Relaxed structures from a DFT study of the fcc Rh(111) / 12.4 S atoms per nm² / fcc Rh(111) junction

They can include metastable forms and reference structures, such as a clean host or a free molecule. Learned potentials proposed many of the starting structures, and made any amorphous part.

One of the parted halves (Rh47S3), relaxed in r2SCAN with the first 18 atoms held:
50
Lattice="8.0623 0 0 -4.0312 6.9822 0 0 0 36" pbc="T T F"
Rh 2.29 0.62 26.487
Rh 4.978 0.62 26.487
Rh 7.665 0.62 26.487
Rh 0.947 2.947 26.487
Rh 3.634 2.947 26.487
Rh 6.322 2.947 26.487
Rh -0.397 5.275 26.487
Rh 2.29 5.275 26.487
Rh 4.978 5.275 26.487
Rh 0.947 1.396 28.681
Rh 3.634 1.396 28.681
Rh 6.322 1.396 28.681
Rh -0.397 3.723 28.681
Rh 2.29 3.723 28.681
Rh 4.978 3.723 28.681
Rh -1.741 6.05 28.681
Rh 0.947 6.05 28.681
Rh 3.634 6.05 28.681
Rh 2.451 2.02 17.803
Rh -2.995 6.653 17.817
S 0.214 1.798 17.975
S -0.601 6.908 18.114
S 3.676 4.649 18.16
Rh 4.964 0.62 19.856
Rh 7.612 0.639 19.875
Rh 0.912 2.973 19.862
Rh 3.682 2.972 19.914
Rh -0.392 5.278 19.868
Rh 2.287 5.28 19.872
Rh 2.29 0.606 20.04
Rh 6.318 2.939 19.969
Rh 5.013 5.218 19.995
Rh 0.924 1.41 22.14
Rh 3.634 1.4 22.126
Rh 6.322 1.379 22.101
Rh -0.386 3.728 22.094
Rh 2.287 3.727 22.099
Rh 4.982 3.714 22.133
Rh -1.733 6.055 22.145
Rh 0.948 6.052 22.082
Rh 3.628 6.055 22.12
Rh -0.41 2.177 24.336
Rh 2.288 2.176 24.299
Rh 4.98 2.165 24.329
Rh -1.734 4.493 24.329
Rh 0.947 4.501 24.287
Rh 3.644 4.489 24.321
Rh -3.09 6.823 24.303
Rh -0.399 6.831 24.341
Rh 2.283 6.822 24.291
